Relaxed structures: Pna21 ZnCl2(110) on 4H SiC(10-10)

1 cell of ZnCl2(110) on 2 of SiC(10-10), with [001] along [1-210]; the film is strained by +2.0% and +1.5% in the plane and −0.8% along its normal. The learned potential PET-MAD placed the film on the substrate, for up to three pairs of terminations. DFT then relaxed up to 6 Å on each side of the interface, with the rest of the substrate held and the rest of the film rigid, and the same atoms of each slab alone.

The interface (56 C, 32 Cl, 56 Si and 16 Zn atoms), relaxed in r2SCAN+rVV10:
160
Lattice="6.1479 0 0 0 10.0628 0 0 0 50.4" pbc="T T F"
C 1.536 0.694 6.511
C 4.61 0.694 6.511
Si 1.536 2.399 6.573
Si 4.61 2.399 6.573
C 3.072 3.258 7.13
C 6.146 3.258 7.13
Si 3.072 9.985 7.12
Si 6.146 9.985 7.12
Si 3.072 5.066 7.426
Si 6.146 5.066 7.426
C 3.071 8.194 7.357
C 6.146 8.194 7.357
Si 1.535 7.62 8.092
Si 4.609 7.62 8.092
C 1.536 5.689 8.164
C 4.61 5.689 8.164
C 3.073 0.627 9.038
C 6.147 0.627 9.038
Si 0 2.467 9.073
Si 3.074 2.467 9.073
Si 1.536 0.002 9.908
Si 4.61 0.002 9.908
C 1.536 3.169 9.896
C 4.61 3.169 9.896
C 1.536 8.179 9.945
C 4.61 8.179 9.945
Si 1.537 5.047 9.969
Si 4.611 5.047 9.969
C 3.073 5.664 10.813
C 6.147 5.664 10.813
Si 0 7.579 10.807
Si 3.074 7.579 10.807
C 1.537 0.625 11.702
C 4.611 0.625 11.702
Si 1.537 2.516 11.702
Si 4.611 2.516 11.702
Si 0 0.001 12.59
Si 3.074 0.001 12.59
C 0 3.147 12.59
C 3.074 3.147 12.59
Si 0 5.033 12.59
Si 3.074 5.033 12.59
C 0 8.178 12.59
C 3.074 8.178 12.59
C 1.537 5.656 13.477
C 4.611 5.656 13.477
Si 1.537 7.548 13.477
Si 4.611 7.548 13.477
C 0 0.625 14.364
C 3.074 0.625 14.364
Si 0 2.516 14.364
Si 3.074 2.516 14.364
Si 1.537 0.001 15.252
Si 4.611 0.001 15.252
C 1.537 3.147 15.252
C 4.611 3.147 15.252
Si 1.537 5.033 15.252
Si 4.611 5.033 15.252
C 1.537 8.178 15.252
C 4.611 8.178 15.252
C 0 5.656 16.139
C 3.074 5.656 16.139
Si 0 7.548 16.139
Si 3.074 7.548 16.139
C 1.537 0.625 17.027
C 4.611 0.625 17.027
Si 1.537 2.516 17.027
Si 4.611 2.516 17.027
Si 0 0.001 17.914
Si 3.074 0.001 17.914
C 0 3.147 17.914
C 3.074 3.147 17.914
Si 0 5.033 17.914
Si 3.074 5.033 17.914
C 0 8.178 17.914
C 3.074 8.178 17.914
C 1.537 5.656 18.801
C 4.611 5.656 18.801
Si 1.537 7.548 18.801
Si 4.611 7.548 18.801
C 3.064 0.627 19.684
C 6.134 0.63 19.704
Si 3.069 2.521 19.7
Si 6.144 2.524 19.703
Si 1.53 0.018 20.582
Si 4.59 0.021 20.592
C 1.537 3.147 20.594
C 4.601 3.147 20.598
Si 1.527 5.031 20.575
Si 4.619 5.034 20.582
C 1.546 8.19 20.575
C 4.621 8.195 20.577
C 3.066 5.663 21.422
Si 0.01 7.53 21.434
Si 3.093 7.524 21.41
C 0.007 5.644 21.471
C 1.521 0.644 22.358
C 4.551 0.641 22.386
Si 1.488 2.545 22.393
Si 4.631 2.543 22.398
C 3.057 3.252 23.204
Si 3.114 5.133 23.234
C 0.021 8.235 23.227
C 3.111 8.178 23.231
Si 3.018 10.031 23.195
Si 6.118 0.067 23.314
C 6.138 3.138 23.309
Si 6.101 5.003 23.325
Si 1.543 7.449 23.819
C 4.603 5.716 24.049
Si 4.672 7.456 24.018
C 1.533 5.699 24.079
Zn 6.094 1.793 24.91
Cl 3.081 3.018 25.028
Cl 2.683 0.08 25.322
Zn 1.633 5.174 25.999
Cl 5.229 8.291 26.035
Cl 5.815 4.64 27.097
Cl 5.834 1.367 27.21
Zn 4.704 6.539 27.405
Cl 2.463 6.743 27.466
Cl 2.734 3.416 28.154
Zn 1.586 1.615 28.297
Cl 5.446 7.545 29.343
Cl 2.252 9.962 29.578
Cl 5.452 4.029 30.519
Zn 4.688 6.139 30.919
Cl 2.41 6.098 30.951
Zn 1.615 0.413 31.736
Cl 5.486 0.497 31.664
Zn 4.693 2.587 32.1
Cl 2.415 2.499 32.174
Zn 1.615 6.918 32.917
Cl 5.486 6.961 32.882
Cl 2.376 9.031 33.315
Cl 5.462 3.323 34.112
Cl 2.388 5.541 34.55
Cl 5.452 9.897 35.345
Zn 4.688 1.944 35.744
Cl 2.41 1.904 35.776
Cl 5.486 6.365 36.489
Zn 1.615 6.281 36.562
Zn 4.693 8.455 36.925
Cl 2.415 8.367 36.999
Zn 1.615 2.723 37.742
Cl 5.486 2.766 37.708
Cl 2.376 4.836 38.141
Cl 5.383 9.251 38.947
Cl 2.384 1.426 39.451
Cl 5.418 5.725 40.122
Zn 4.681 7.78 40.535
Cl 2.378 7.677 40.657
Zn 1.752 2.408 41.432
Cl 5.633 2.384 41.432
Cl 2.619 4.357 42.007
Zn 1.407 9.106 42.015
Zn 4.949 4.497 42.075
Cl 5.423 8.781 42.468
Cl 2.414 0.745 42.953
Cl 5.673 5.417 43.864

The strained slab of Pna21 ZnCl2(110) alone (32 Cl and 16 Zn atoms), relaxed in r2SCAN+rVV10:
48
Lattice="6.1479 0 0 0 10.0628 0 0 0 33.6" pbc="T T F"
Cl 2.641 3.452 7.272
Cl 5.527 8.14 8.169
Cl 2.391 0.099 8.659
Zn 1.913 4.387 9.05
Cl 5.73 4.525 9.118
Zn 4.527 9.844 9.111
Cl 2.603 6.501 9.692
Zn 4.869 6.476 9.688
Cl 5.495 1.207 10.473
Zn 1.651 1.106 10.585
Cl 2.378 3.161 11.009
Cl 5.495 7.456 11.671
Cl 2.345 9.701 12.182
Cl 5.489 4.053 12.984
Cl 2.446 6.122 13.416
Zn 4.724 6.162 13.383
Cl 5.522 0.521 14.129
Zn 1.652 0.437 14.201
Cl 2.452 2.523 14.639
Zn 4.729 2.611 14.565
Cl 5.522 6.985 15.347
Zn 1.652 6.942 15.382
Cl 2.413 9.054 15.78
Cl 5.498 3.347 16.577
Cl 2.424 5.565 17.015
Cl 5.489 9.921 17.81
Cl 2.446 1.927 18.241
Zn 4.724 1.968 18.209
Zn 1.652 6.305 19.027
Cl 5.522 6.389 18.954
Zn 4.729 8.479 19.39
Cl 2.452 8.391 19.464
Zn 1.652 2.747 20.207
Cl 5.522 2.79 20.172
Cl 2.413 4.859 20.606
Cl 5.42 9.274 21.412
Cl 2.421 1.449 21.916
Cl 5.454 5.749 22.587
Zn 4.718 7.804 22.999
Cl 2.414 7.7 23.122
Zn 1.789 2.432 23.897
Cl 5.669 2.408 23.896
Cl 2.655 4.38 24.472
Zn 4.986 4.52 24.54
Zn 1.444 9.13 24.48
Cl 5.459 8.805 24.933
Cl 2.451 0.768 25.418
Cl 5.71 5.44 26.328

The interface (56 C, 32 Cl, 56 Si and 16 Zn atoms), relaxed in r2SCAN+rVV10:
160
Lattice="6.1479 0 0 0 10.0628 0 0 0 51.2" pbc="T T F"
C 1.536 0.694 6.6
C 4.61 0.694 6.6
Si 1.536 2.399 6.661
Si 4.61 2.399 6.661
C 3.072 3.258 7.218
C 6.146 3.258 7.218
Si 3.072 9.985 7.209
Si 6.146 9.985 7.209
C 3.071 8.194 7.446
C 6.146 8.194 7.446
Si 3.072 5.066 7.515
Si 6.146 5.066 7.515
Si 1.535 7.62 8.18
Si 4.609 7.62 8.18
C 1.536 5.689 8.252
C 4.61 5.689 8.252
C 3.073 0.627 9.126
C 6.147 0.627 9.126
Si 0 2.467 9.161
Si 3.074 2.467 9.161
Si 1.536 0.002 9.997
Si 4.61 0.002 9.997
C 1.536 3.169 9.985
C 4.61 3.169 9.985
C 1.536 8.179 10.034
C 4.61 8.179 10.034
Si 1.537 5.047 10.057
Si 4.611 5.047 10.057
C 3.073 5.664 10.902
C 6.147 5.664 10.902
Si 0 7.579 10.895
Si 3.074 7.579 10.895
C 1.537 0.625 11.791
C 4.611 0.625 11.791
Si 1.537 2.516 11.791
Si 4.611 2.516 11.791
Si 0 0.001 12.678
Si 3.074 0.001 12.678
C 0 3.147 12.678
C 3.074 3.147 12.678
Si 0 5.033 12.678
Si 3.074 5.033 12.678
C 0 8.178 12.678
C 3.074 8.178 12.678
C 1.537 5.656 13.566
C 4.611 5.656 13.566
Si 1.537 7.548 13.566
Si 4.611 7.548 13.566
C 0 0.625 14.453
C 3.074 0.625 14.453
Si 0 2.516 14.453
Si 3.074 2.516 14.453
Si 1.537 0.001 15.34
Si 4.611 0.001 15.34
C 1.537 3.147 15.34
C 4.611 3.147 15.34
Si 1.537 5.033 15.34
Si 4.611 5.033 15.34
C 1.537 8.178 15.34
C 4.611 8.178 15.34
C 0 5.656 16.228
C 3.074 5.656 16.228
Si 0 7.548 16.228
Si 3.074 7.548 16.228
C 1.537 0.625 17.115
C 4.611 0.625 17.115
Si 1.537 2.516 17.115
Si 4.611 2.516 17.115
Si 0 0.001 18.003
Si 3.074 0.001 18.003
C 0 3.147 18.003
C 3.074 3.147 18.003
Si 0 5.033 18.003
Si 3.074 5.033 18.003
C 0 8.178 18.003
C 3.074 8.178 18.003
C 1.537 5.656 18.89
C 4.611 5.656 18.89
Si 1.537 7.548 18.89
Si 4.611 7.548 18.89
C 3.071 0.627 19.785
C 6.145 0.637 19.774
Si 3.074 2.537 19.784
Si 6.147 2.545 19.786
Si 1.53 0.014 20.647
Si 4.611 0.015 20.642
C 1.542 3.135 20.653
C 4.606 3.139 20.66
Si 1.526 5.016 20.671
Si 4.618 5.022 20.687
C 1.544 8.192 20.686
C 4.606 8.191 20.693
Si 0.004 7.516 21.525
Si 3.075 7.504 21.532
C 3.056 5.639 21.573
C 0.013 5.666 21.569
C 4.623 0.648 22.427
C 1.508 0.658 22.439
Si 1.511 2.585 22.497
Si 4.636 2.58 22.506
Si 6.137 0.032 23.244
Si 3.065 0.094 23.206
C 3.07 3.113 23.274
C 0.006 3.167 23.279
Si 3.089 4.946 23.421
Si 6.126 4.951 23.413
C 0.015 8.234 23.383
C 3.079 8.286 23.487
Si 1.544 7.407 23.992
Si 4.632 7.404 24.034
C 4.599 5.691 24.107
C 1.538 5.647 24.266
Cl 6.05 0.887 25.255
Zn 1.548 4.866 26.122
Cl 5.659 7.902 26.503
Cl 2.601 9.615 26.821
Zn 4.79 9.986 26.952
Cl 2.631 2.926 27.136
Cl 5.746 4.406 27.344
Cl 2.486 6.295 27.826
Zn 4.702 6.273 27.901
Zn 1.72 1.226 28.258
Cl 5.617 1.122 28.637
Cl 5.365 7.583 29.698
Cl 2.462 0.255 30.213
Cl 5.357 4.321 31.048
Zn 4.593 6.431 31.448
Cl 2.315 6.39 31.48
Cl 5.391 0.789 32.193
Zn 1.52 0.705 32.265
Zn 4.597 2.879 32.629
Cl 2.32 2.791 32.703
Zn 1.52 7.21 33.446
Cl 5.391 7.253 33.411
Cl 2.281 9.322 33.844
Cl 5.367 3.615 34.641
Cl 2.292 5.833 35.079
Cl 5.357 0.126 35.874
Cl 2.315 2.195 36.305
Zn 4.593 2.236 36.273
Cl 5.391 6.657 37.018
Zn 1.52 6.573 37.091
Cl 2.32 8.659 37.528
Zn 4.597 8.747 37.454
Cl 5.391 3.058 38.236
Zn 1.52 3.015 38.271
Cl 2.281 5.128 38.67
Cl 5.394 9.47 39.45
Cl 2.269 1.656 39.919
Cl 5.432 6.051 40.763
Cl 2.332 8.143 41.042
Zn 4.567 8.21 41.177
Zn 4.348 4.402 41.694
Zn 1.497 2.238 41.99
Cl 5.344 2.442 42.035
Cl 2.253 4.395 42.38
Cl 5.473 8.936 43.08
Zn 1.619 8.645 43.217
Cl 2.25 0.84 43.537
Cl 2.447 7.265 44.618

The strained slab of Pna21 ZnCl2(110) alone (32 Cl and 16 Zn atoms), relaxed in r2SCAN+rVV10:
48
Lattice="6.1479 0 0 0 10.0628 0 0 0 33.6" pbc="T T F"
Cl 5.586 2.354 7.075
Cl 5.395 8.764 8.13
Zn 4.745 0.944 8.441
Cl 2.453 0.661 8.579
Cl 5.384 5.204 9.294
Cl 2.329 7.17 9.643
Zn 4.631 7.36 9.662
Zn 1.328 5.214 9.964
Zn 1.539 1.405 10.469
Cl 5.458 1.456 10.623
Cl 2.413 3.563 10.884
Cl 5.408 7.945 11.732
Cl 2.374 0.141 12.196
Cl 5.414 4.477 12.976
Cl 2.371 6.546 13.407
Zn 4.649 6.587 13.375
Cl 5.447 0.945 14.12
Zn 1.577 0.861 14.193
Cl 2.377 2.947 14.63
Zn 4.654 3.035 14.556
Cl 5.447 7.409 15.338
Zn 1.577 7.366 15.373
Cl 2.337 9.479 15.772
Cl 5.423 3.771 16.569
Cl 2.349 5.989 17.007
Cl 5.414 0.282 17.801
Cl 2.371 2.352 18.233
Zn 4.649 2.392 18.201
Cl 5.447 6.813 18.946
Zn 1.577 6.729 19.018
Zn 4.654 8.903 19.382
Cl 2.377 8.815 19.456
Zn 1.577 3.171 20.199
Cl 5.447 3.214 20.164
Cl 2.337 5.284 20.597
Cl 5.451 9.626 21.378
Cl 2.326 1.813 21.847
Cl 5.489 6.207 22.69
Cl 2.389 8.299 22.97
Zn 4.623 8.366 23.105
Zn 4.404 4.559 23.621
Zn 1.553 2.394 23.918
Cl 5.401 2.599 23.963
Cl 2.309 4.551 24.307
Cl 5.53 9.093 25.008
Zn 1.676 8.801 25.144
Cl 2.307 0.996 25.465
Cl 2.504 7.421 26.545
